Relaxed structures: P42/mnm TiO2(110) on Fm-3m GeTe(110)

4 cells of TiO2(110) on 3 of GeTe(110), with [001] along [001]; the film is strained by +0.5% and −2.8% in the plane and +0.0% along its normal. The learned potential PET-MAD placed the film on the substrate, for up to three pairs of terminations. DFT then relaxed up to 6 Å on each side of the interface, with the rest of the substrate held and the rest of the film rigid, and the same atoms of each slab alone.

The interface (33 Ge, 96 O, 33 Te and 48 Ti atoms), relaxed in r2SCAN+rVV10:
210
Lattice="0 5.9447 0 -12.6107 0 0 0 0 56" pbc="T T F"
Te -12.608 2.885 7.016
Te -8.405 2.885 7.016
Te -4.201 2.885 7.016
Ge -12.607 0.172 7.309
Ge -8.404 0.172 7.309
Ge -4.2 0.172 7.309
Ge -10.505 3.04 8.903
Ge -6.302 3.04 8.903
Ge -2.098 3.04 8.903
Te -10.506 5.878 9.146
Te -6.303 5.878 9.146
Te -2.099 5.878 9.146
Te -8.407 2.919 11.346
Te -4.204 2.919 11.346
Te 0 2.919 11.346
Ge -12.609 0.193 11.429
Ge -8.405 0.193 11.429
Ge -4.202 0.193 11.429
Te -10.509 0 13.382
Te -6.305 0 13.382
Te -2.102 0 13.382
Ge -10.509 2.972 13.382
Ge -6.305 2.972 13.382
Ge -2.102 2.972 13.382
Ge -8.407 0 15.484
Ge -4.204 0 15.484
Ge 0 0 15.484
Te -8.407 2.972 15.484
Te -4.204 2.972 15.484
Te 0 2.972 15.484
Te -10.509 0 17.585
Te -6.305 0 17.585
Te -2.102 0 17.585
Ge -10.509 2.972 17.585
Ge -6.305 2.972 17.585
Ge -2.102 2.972 17.585
Ge -8.407 0 19.687
Ge -4.204 0 19.687
Ge 0 0 19.687
Te -8.407 2.972 19.687
Te -4.204 2.972 19.687
Te 0 2.972 19.687
Te -10.509 0 21.789
Te -6.305 0 21.789
Te -2.102 0 21.789
Ge -10.509 2.972 21.789
Ge -6.305 2.972 21.789
Ge -2.102 2.972 21.789
Ge -4.203 5.758 23.717
Te -8.36 2.975 23.804
Te -4.204 3.004 23.848
Te -0.047 2.974 23.803
Ge -12.448 0.186 23.87
Ge -8.57 0.186 23.87
Te -10.509 0.26 25.862
Ge -10.511 3.432 25.968
Ge -6.326 2.892 26.343
Ge -2.087 2.892 26.343
Te -6.268 0.067 26.421
Te -2.143 0.067 26.421
Te -12.377 3.093 27.887
Te -8.645 3.095 27.888
Ge -4.205 5.775 28.216
Te -4.206 3.031 28.305
Ge -8.3 5.81 28.409
Ge -0.108 5.808 28.407
O -7.343 5.751 30.071
O -1.062 5.751 30.072
O -7.264 2.788 30.229
O -1.141 2.786 30.23
O -11.707 1.301 31.229
O -9.307 1.301 31.23
O -11.706 4.288 31.238
O -9.309 4.288 31.238
O -5.406 1.295 31.326
O -2.999 1.295 31.325
Ti -7.346 4.244 31.34
Ti -1.058 4.235 31.346
O -5.407 4.308 31.337
O -2.998 4.308 31.337
Ti -1.058 1.345 31.354
Ti -7.347 1.354 31.359
Ti -4.203 2.802 31.544
Ti -10.508 2.794 31.577
Ti -10.508 5.767 31.602
Ti -4.202 5.776 31.621
O -7.396 2.787 32.713
O -1.009 2.788 32.713
O -7.369 5.764 32.7
O -1.037 5.765 32.701
O -10.508 2.791 33.372
O -4.202 2.794 33.382
O -10.508 5.767 33.391
O -4.202 5.769 33.422
Ti -7.354 5.764 34.608
Ti -1.05 5.764 34.609
O -12.409 1.306 34.677
O -8.607 1.306 34.678
O -6.111 1.311 34.669
O -2.294 1.311 34.67
Ti -7.358 2.792 34.683
Ti -1.046 2.792 34.683
O -12.408 4.278 34.675
O -8.607 4.278 34.676
O -6.111 4.273 34.667
O -2.294 4.273 34.668
Ti -10.508 1.307 34.771
Ti -4.203 1.313 34.761
Ti -10.508 4.279 34.77
Ti -4.202 4.274 34.76
O -10.508 2.793 35.966
O -4.203 2.793 35.966
O -10.508 5.765 35.966
O -4.203 5.765 35.966
O -7.353 2.793 36.659
O -1.048 2.793 36.659
O -7.353 5.765 36.659
O -1.048 5.765 36.659
O -11.74 1.303 37.935
O -9.273 1.31 37.933
Ti -7.353 1.307 37.935
O -5.435 1.303 37.935
O -2.968 1.31 37.933
Ti -1.048 1.307 37.935
Ti -10.506 2.793 37.935
Ti -4.201 2.793 37.935
O -11.74 4.275 37.935
O -9.273 4.283 37.933
Ti -7.353 4.279 37.935
O -5.435 4.275 37.935
O -2.968 4.283 37.933
Ti -1.048 4.279 37.935
Ti -10.506 5.765 37.935
Ti -4.201 5.765 37.935
O -7.356 2.793 39.211
O -1.05 2.793 39.211
O -7.356 5.765 39.211
O -1.05 5.765 39.211
O -10.506 2.793 39.904
O -4.2 2.793 39.904
O -10.506 5.765 39.904
O -4.2 5.765 39.904
O -12.426 1.31 41.178
Ti -10.506 1.307 41.18
O -8.588 1.303 41.18
O -6.12 1.31 41.178
Ti -4.2 1.307 41.18
O -2.282 1.303 41.18
Ti -7.354 2.793 41.179
Ti -1.048 2.793 41.179
O -12.426 4.283 41.178
Ti -10.506 4.279 41.18
O -8.588 4.275 41.18
O -6.12 4.283 41.178
Ti -4.2 4.279 41.18
O -2.282 4.275 41.18
Ti -7.354 5.765 41.179
Ti -1.048 5.765 41.179
O -10.508 2.793 42.455
O -4.203 2.793 42.455
O -10.508 5.765 42.455
O -4.203 5.765 42.455
O -7.353 2.793 43.148
O -1.048 2.793 43.148
O -7.353 5.765 43.148
O -1.048 5.765 43.148
Ti -7.341 1.308 44.312
Ti -1.036 1.308 44.312
Ti -7.341 4.281 44.312
Ti -1.036 4.281 44.312
O -11.766 1.304 44.459
O -9.245 1.304 44.456
O -5.46 1.304 44.459
O -2.94 1.304 44.456
O -11.766 4.276 44.459
O -9.245 4.276 44.456
O -5.46 4.276 44.459
O -2.94 4.276 44.456
Ti -10.495 2.791 44.578
Ti -4.19 2.791 44.578
Ti -10.495 5.763 44.578
Ti -4.19 5.763 44.578
O -7.355 2.793 45.683
O -1.05 2.793 45.683
O -7.355 5.766 45.683
O -1.05 5.766 45.683
O -10.506 2.789 46.419
O -4.201 2.789 46.419
O -10.506 5.761 46.419
O -4.201 5.761 46.419
Ti -7.353 2.795 47.464
Ti -1.047 2.795 47.464
Ti -7.353 5.767 47.464
Ti -1.047 5.767 47.464
O -12.469 1.308 47.81
O -8.543 1.307 47.808
O -6.164 1.308 47.81
O -2.237 1.307 47.808
O -12.469 4.28 47.81
O -8.543 4.279 47.808
O -6.164 4.28 47.81
O -2.237 4.279 47.808
Ti -10.505 1.32 47.923
Ti -4.2 1.32 47.923
Ti -10.505 4.293 47.923
Ti -4.2 4.293 47.923
O -10.505 2.798 48.978
O -4.2 2.798 48.978
O -10.505 5.771 48.978
O -4.2 5.771 48.978

The strained slab of P42/mnm TiO2(110) alone (96 O and 48 Ti atoms), relaxed in r2SCAN+rVV10:
144
Lattice="0 5.9447 0 -12.6107 0 0 0 0 32" pbc="T T F"
O -7.356 2.793 6.584
O -1.05 2.793 6.584
O -7.356 5.765 6.584
O -1.05 5.765 6.584
Ti -7.357 1.306 7.639
Ti -1.051 1.306 7.639
Ti -7.357 4.279 7.639
Ti -1.051 4.279 7.639
O -11.695 1.306 7.736
O -9.323 1.306 7.737
O -5.39 1.306 7.736
O -3.017 1.306 7.737
O -11.695 4.279 7.736
O -9.323 4.279 7.737
O -5.39 4.279 7.736
O -3.017 4.279 7.737
Ti -10.509 2.793 8.077
Ti -4.204 2.793 8.077
Ti -10.509 5.765 8.077
Ti -4.204 5.765 8.077
O -7.356 2.793 9.147
O -1.051 2.793 9.147
O -7.356 5.765 9.147
O -1.051 5.765 9.147
O -10.51 2.793 9.864
O -4.204 2.793 9.864
O -10.51 5.766 9.864
O -4.204 5.766 9.864
Ti -7.356 2.794 10.988
Ti -1.05 2.794 10.988
Ti -7.356 5.766 10.988
Ti -1.05 5.766 10.988
O -12.403 1.307 11.112
O -8.616 1.307 11.113
O -6.097 1.307 11.112
O -2.311 1.307 11.113
O -12.403 4.279 11.112
O -8.616 4.279 11.113
O -6.097 4.279 11.112
O -2.311 4.279 11.113
Ti -10.509 1.309 11.237
Ti -4.203 1.309 11.237
Ti -10.509 4.282 11.237
Ti -4.203 4.282 11.237
O -10.51 2.794 12.409
O -4.205 2.794 12.409
O -10.51 5.766 12.409
O -4.205 5.766 12.409
O -7.355 2.794 13.101
O -1.049 2.794 13.101
O -7.355 5.766 13.101
O -1.049 5.766 13.101
O -11.742 1.304 14.378
O -9.275 1.312 14.376
Ti -7.355 1.308 14.378
O -5.437 1.304 14.378
O -2.97 1.312 14.376
Ti -1.05 1.308 14.378
Ti -10.508 2.794 14.377
Ti -4.203 2.794 14.377
O -11.742 4.276 14.378
O -9.275 4.284 14.376
Ti -7.355 4.28 14.378
O -5.437 4.276 14.378
O -2.97 4.284 14.376
Ti -1.05 4.28 14.378
Ti -10.508 5.766 14.377
Ti -4.203 5.766 14.377
O -7.357 2.794 15.653
O -1.052 2.794 15.653
O -7.357 5.766 15.653
O -1.052 5.766 15.653
O -10.507 2.794 16.346
O -4.202 2.794 16.346
O -10.507 5.766 16.346
O -4.202 5.766 16.346
O -12.428 1.312 17.62
Ti -10.508 1.308 17.623
O -8.589 1.304 17.623
O -6.122 1.312 17.62
Ti -4.202 1.308 17.623
O -2.284 1.304 17.623
Ti -7.355 2.794 17.622
Ti -1.05 2.794 17.622
O -12.428 4.284 17.62
Ti -10.508 4.28 17.623
O -8.589 4.276 17.623
O -6.122 4.284 17.62
Ti -4.202 4.28 17.623
O -2.284 4.276 17.623
Ti -7.355 5.766 17.622
Ti -1.05 5.766 17.622
O -10.51 2.794 18.898
O -4.205 2.794 18.898
O -10.51 5.766 18.898
O -4.205 5.766 18.898
O -7.355 2.794 19.591
O -1.049 2.794 19.591
O -7.355 5.766 19.591
O -1.049 5.766 19.591
Ti -7.343 1.309 20.755
Ti -1.037 1.309 20.755
Ti -7.343 4.282 20.755
Ti -1.037 4.282 20.755
O -11.768 1.305 20.901
O -9.247 1.305 20.898
O -5.462 1.305 20.901
O -2.941 1.305 20.898
O -11.768 4.278 20.901
O -9.247 4.277 20.898
O -5.462 4.278 20.901
O -2.941 4.277 20.898
Ti -10.497 2.792 21.021
Ti -4.191 2.792 21.021
Ti -10.497 5.764 21.021
Ti -4.191 5.764 21.021
O -7.357 2.795 22.126
O -1.051 2.795 22.126
O -7.357 5.767 22.126
O -1.051 5.767 22.126
O -10.508 2.79 22.862
O -4.202 2.79 22.862
O -10.508 5.762 22.862
O -4.202 5.762 22.862
Ti -7.354 2.796 23.907
Ti -1.049 2.796 23.907
Ti -7.354 5.768 23.907
Ti -1.049 5.768 23.907
O -12.471 1.309 24.253
O -8.544 1.308 24.251
O -6.166 1.309 24.253
O -2.239 1.308 24.251
O -12.471 4.282 24.253
O -8.544 4.28 24.251
O -6.166 4.282 24.253
O -2.239 4.28 24.251
Ti -10.507 1.322 24.366
Ti -4.202 1.322 24.366
Ti -10.507 4.294 24.366
Ti -4.202 4.294 24.366
O -10.507 2.8 25.42
O -4.202 2.8 25.42
O -10.507 5.772 25.42
O -4.202 5.772 25.42
